Relaxed structures from a DFT study of N on O's site in amorphous Ga2O3

They can include metastable forms and reference structures, such as a clean host or a free molecule. Learned potentials proposed many of the starting structures, and made any amorphous part.

A periodic cell (Ga72NO107, charge -1), relaxed in r2SCAN:
180
Lattice="12.8758 0 0 0 12.8758 0 0 0 12.8758" pbc="T T T"
O 12.71 6.202 0.017
O 1.764 0.845 0.096
O 12.848 3.111 0.07
Ga 1.082 7.659 0.127
Ga 11.087 9.493 0.174
O 7.849 6.237 0.339
O 2.538 8.967 0.288
O 1.214 11.13 0.324
O 2.717 3.689 0.357
Ga 11.27 2.22 0.707
O 2.538 6.515 0.752
Ga 3.842 7.82 0.779
Ga 1.454 2.44 0.898
O 12.684 8.839 0.933
O 12.05 0.497 1.028
O 8.3 12.064 0.979
O 4.727 1.279 1.175
Ga 4.923 3.158 1.153
O 10.683 4.352 1.188
Ga 6.675 7.445 1.223
Ga 6.957 10.778 1.157
O 6.678 3.82 1.391
O 7.604 9.05 1.4
O 9.503 2.042 1.475
Ga 12.176 5.384 1.514
Ga 2.632 5.034 1.898
O 10.408 9.4 1.913
Ga 1.252 10.44 2.03
O 4.863 8.568 2.141
Ga 8.843 0.478 2.2
O 5.559 11.415 2.152
O 0.799 4.801 2.45
Ga 5.512 0.347 2.601
O 11.724 2.371 2.646
O 3.919 3.72 2.606
O 11.417 6.715 2.582
O 6.293 6.4 2.735
Ga 11.931 8.475 2.67
O 2.784 11.068 2.704
O 1.541 2.292 2.77
Ga 12.013 0.241 2.884
O 7.188 1.076 2.882
Ga 7.071 4.719 2.903
Ga 8.857 9.261 2.859
Ga 10.005 3.209 3.03
O 0.942 8.805 3.072
Ga 4.299 10.258 3.105
O 12.844 11.384 3.132
O 8.876 4.748 3.165
O 3.337 6.246 3.288
O 10.21 12.765 3.316
Ga 0.114 3.374 3.573
O 8.884 7.55 3.637
O 8.027 10.69 3.597
Ga 10.13 6.019 3.737
Ga 4.912 7.304 3.747
Ga 3.161 2.408 3.782
O 4.392 0.948 3.937
O 11.236 4.395 4.106
O 6.427 3.655 4.284
O 9.25 2.136 4.442
O 3.765 8.781 4.422
O 11.385 9.14 4.394
Ga 1.981 8.409 4.511
Ga 7.394 2.007 4.601
O 12.283 0.896 4.659
O 6.212 8.373 4.676
Ga 12.62 10.48 4.77
O 4.694 11.161 4.81
Ga 3.16 5.567 5.026
Ga 10.394 0.689 5.1
Ga 7.709 7.435 5.093
O 2.265 1.344 5.176
O 3.124 3.761 5.22
Ga 7.766 11.487 5.207
O 6.88 0.299 5.34
Ga 3.645 12.72 5.333
O 0.446 3.815 5.357
O 10.781 6.482 5.45
O 1.817 6.831 5.443
O 4.937 6.081 5.468
O 1.113 9.545 5.695
Ga 5.223 9.629 5.729
O 7.746 5.702 5.83
Ga 10.559 8.271 5.818
Ga 11.872 4.93 5.91
O 9.349 12.12 5.949
Ga 0.621 0.208 5.976
Ga 6.221 4.531 5.974
O 12.1 11.664 6.069
O 2.137 11.92 6.101
Ga 1.739 2.805 6.236
O 8.758 8.526 6.16
O 6.938 2.689 6.517
O 6.817 10.445 6.458
O 10.452 1.365 6.912
O 4.519 0.395 7.028
Ga 6.276 0.918 6.993
O 0.615 1.559 7.242
O 4.535 8.69 7.168
O 11.277 9.158 7.238
Ga 1.887 10.361 7.239
O 12.837 5.979 7.284
Ga 1.421 7.068 7.284
O 11.057 4.192 7.474
Ga 4.979 6.892 7.536
Ga 9.351 0.041 7.642
Ga 7.535 9.153 7.612
O 5.27 4.931 7.697
Ga 8.287 6.073 7.657
O 3.038 6.224 7.656
O 6.893 7.367 7.682
Ga 11.691 10.907 7.795
O 2.411 3.217 7.914
O 7.695 0.595 8.116
Ga 11.08 2.497 8.217
O 9.904 6.677 8.223
O 1.425 8.661 8.232
O 0.583 11.341 8.17
O 3.454 10.754 8.267
Ga 7.816 2.671 8.377
Ga 3.431 4.611 8.378
O 7.784 4.56 8.488
Ga 11.538 5.674 8.631
Ga 3.836 12.532 8.59
O 10.519 12.037 8.72
Ga 10.525 8.481 8.837
O 8.89 9.281 8.864
Ga 1.357 2.072 9.015
Ga 4.558 9.332 9.029
O 9.451 2.343 9.238
N 6.141 2.554 9.222
O 6.395 9.904 9.156
O 2.303 0.423 9.331
O 12.407 2.334 9.47
Ga 6.011 4.386 9.47
O 11.868 7.412 9.498
O 4.804 7.473 9.457
O 11.661 9.98 9.657
Ga 0.423 8.984 9.836
Ga 1.031 12.028 9.79
O 5.192 12.53 9.871
O 4.071 4.546 10.048
O 12.251 5.021 10.277
Ga 7.826 9.743 10.344
Ga 5.798 1.36 10.537
O 1.516 10.426 10.534
O 1.684 3.067 10.63
Ga 10.792 11.681 10.635
O 6.604 5.532 10.809
O 12.59 12.705 10.822
Ga 5.865 7.205 10.911
O 4.176 9.723 10.853
Ga 12.685 3.366 11.045
O 9.027 10.892 11.019
Ga 9.11 1.977 11.067
O 7.53 8.107 11.144
O 0.655 7.835 11.233
Ga 5.171 11.214 11.181
Ga 11.877 6.669 11.269
O 7.381 0.955 11.421
O 4.148 1.703 11.378
Ga 3.4 3.482 11.427
O 10.045 5.844 11.397
O 9.88 0.339 11.483
O 10.752 2.831 11.762
O 8.291 3.555 11.9
Ga 8.907 7.171 11.968
O 10.43 8.212 11.951
Ga 2.579 10.395 12.025
Ga 8.299 12.306 11.983
O 6.697 10.962 12.138
O 5.089 3.954 12.386
Ga 9.862 4.354 12.406
O 11.377 11.105 12.364
O 3.848 11.749 12.376
Ga 6.854 4.586 12.477
Ga 12.851 12.328 12.636
Ga 3.53 0.616 12.74
O 5.353 7.358 12.719

A periodic cell (Ga72NO107, charge -1), relaxed in HSE06:
180
Lattice="12.8758 0 0 0 12.8758 0 0 0 12.8758" pbc="T T T"
O 12.709 6.205 0.01
O 1.788 0.852 0.124
O 12.848 3.09 0.055
Ga 1.081 7.661 0.114
Ga 11.085 9.471 0.182
O 2.693 3.714 0.342
O 7.835 6.245 0.33
O 2.538 8.966 0.261
O 1.192 11.13 0.334
Ga 11.274 2.221 0.714
O 2.534 6.531 0.756
Ga 3.839 7.829 0.771
Ga 1.458 2.447 0.895
O 12.681 8.823 0.937
O 12.043 0.491 1.034
O 8.289 12.082 0.978
O 4.75 1.278 1.179
Ga 4.95 3.152 1.163
O 10.697 4.348 1.181
Ga 6.669 7.454 1.219
Ga 6.956 10.789 1.162
O 6.687 3.832 1.395
O 7.594 9.059 1.41
O 9.513 2.05 1.49
Ga 12.175 5.394 1.508
Ga 2.632 5.032 1.877
O 10.41 9.39 1.92
Ga 1.25 10.461 2.047
O 4.858 8.567 2.136
Ga 8.839 0.49 2.199
O 5.571 11.416 2.175
O 0.798 4.806 2.435
Ga 5.515 0.347 2.613
O 3.91 3.706 2.584
O 11.425 6.716 2.585
O 11.733 2.369 2.652
O 6.303 6.407 2.731
Ga 11.937 8.474 2.674
O 2.798 11.063 2.686
O 1.542 2.312 2.767
Ga 12.001 0.24 2.891
O 7.19 1.077 2.895
Ga 7.086 4.729 2.903
Ga 8.856 9.259 2.859
Ga 10.014 3.21 3.038
O 0.941 8.823 3.08
Ga 4.303 10.256 3.112
O 12.844 11.39 3.146
O 8.89 4.752 3.161
O 3.351 6.235 3.275
O 10.2 12.782 3.317
Ga 0.119 3.389 3.563
O 8.891 7.554 3.645
O 8.043 10.684 3.612
Ga 10.139 6.019 3.736
Ga 4.915 7.302 3.738
Ga 3.156 2.406 3.777
O 4.382 0.942 3.935
O 11.242 4.397 4.102
O 6.445 3.667 4.283
O 3.769 8.777 4.41
O 11.398 9.133 4.399
O 9.252 2.146 4.451
Ga 1.987 8.412 4.513
Ga 7.397 2.015 4.608
O 12.271 0.876 4.667
O 6.208 8.364 4.679
Ga 12.625 10.473 4.778
O 4.678 11.152 4.822
Ga 3.17 5.564 5.005
Ga 10.389 0.702 5.104
Ga 7.71 7.435 5.091
O 2.266 1.346 5.173
O 3.113 3.764 5.202
Ga 7.772 11.496 5.21
O 6.881 0.306 5.347
Ga 3.641 12.724 5.341
O 0.442 3.811 5.35
O 10.79 6.478 5.444
O 1.843 6.835 5.447
O 4.937 6.07 5.462
O 1.131 9.552 5.693
Ga 5.232 9.625 5.729
O 7.743 5.709 5.832
Ga 10.56 8.264 5.812
Ga 11.878 4.927 5.91
O 9.349 12.14 5.947
Ga 0.615 0.207 5.981
Ga 6.22 4.542 5.97
O 12.113 11.649 6.082
O 2.13 11.929 6.106
Ga 1.738 2.806 6.227
O 8.762 8.51 6.161
O 6.832 10.434 6.446
O 6.927 2.697 6.51
O 10.463 1.364 6.926
O 4.522 0.391 7.035
Ga 6.272 0.933 6.995
O 0.629 1.56 7.238
O 4.551 8.692 7.171
O 11.272 9.151 7.232
Ga 1.882 10.368 7.243
O 12.843 5.982 7.279
Ga 1.429 7.065 7.287
O 11.076 4.189 7.476
Ga 9.357 0.045 7.642
Ga 4.979 6.897 7.554
Ga 7.538 9.145 7.605
O 5.264 4.94 7.697
Ga 8.286 6.073 7.656
O 3.04 6.237 7.686
O 6.895 7.364 7.679
Ga 11.691 10.895 7.8
O 2.405 3.232 7.903
O 7.704 0.612 8.1
Ga 11.075 2.504 8.229
O 9.907 6.662 8.214
O 1.41 8.662 8.227
O 0.579 11.334 8.181
O 3.454 10.753 8.26
Ga 7.812 2.674 8.376
Ga 3.428 4.616 8.381
O 7.774 4.56 8.477
Ga 11.547 5.672 8.626
Ga 3.83 12.528 8.591
O 10.505 12.013 8.716
Ga 10.53 8.464 8.824
O 8.894 9.254 8.858
Ga 1.364 2.077 9.005
Ga 4.572 9.341 9.029
O 6.408 9.903 9.145
O 9.445 2.354 9.241
N 6.137 2.551 9.209
O 2.294 0.419 9.326
O 12.412 2.328 9.467
Ga 6.006 4.381 9.461
O 11.858 7.398 9.501
O 4.819 7.485 9.464
O 11.66 9.966 9.649
Ga 0.425 8.987 9.835
Ga 1.021 12.03 9.796
O 5.179 12.534 9.877
O 4.072 4.533 10.046
O 12.242 5.009 10.276
Ga 7.834 9.723 10.325
Ga 5.796 1.362 10.529
O 1.51 10.432 10.542
O 1.69 3.067 10.619
Ga 10.769 11.671 10.632
O 6.591 5.52 10.808
O 4.178 9.744 10.84
O 12.574 12.679 10.832
Ga 5.87 7.197 10.916
Ga 12.696 3.36 11.039
O 8.999 10.896 11.005
Ga 9.108 1.973 11.068
O 7.531 8.1 11.141
O 0.642 7.835 11.226
Ga 5.164 11.225 11.191
Ga 11.874 6.658 11.266
O 7.378 0.959 11.409
O 4.161 1.711 11.392
Ga 3.402 3.484 11.433
O 10.047 5.837 11.413
O 9.862 0.326 11.47
O 10.745 2.815 11.77
O 8.292 3.554 11.907
Ga 8.905 7.162 11.968
O 10.419 8.202 11.961
Ga 2.568 10.41 12.031
Ga 8.28 12.306 11.978
O 6.682 10.987 12.156
O 5.087 3.958 12.404
Ga 9.868 4.341 12.405
O 11.347 11.082 12.361
O 3.836 11.756 12.375
Ga 6.855 4.583 12.475
Ga 12.804 12.297 12.643
O 5.351 7.37 12.716
Ga 3.542 0.624 12.752
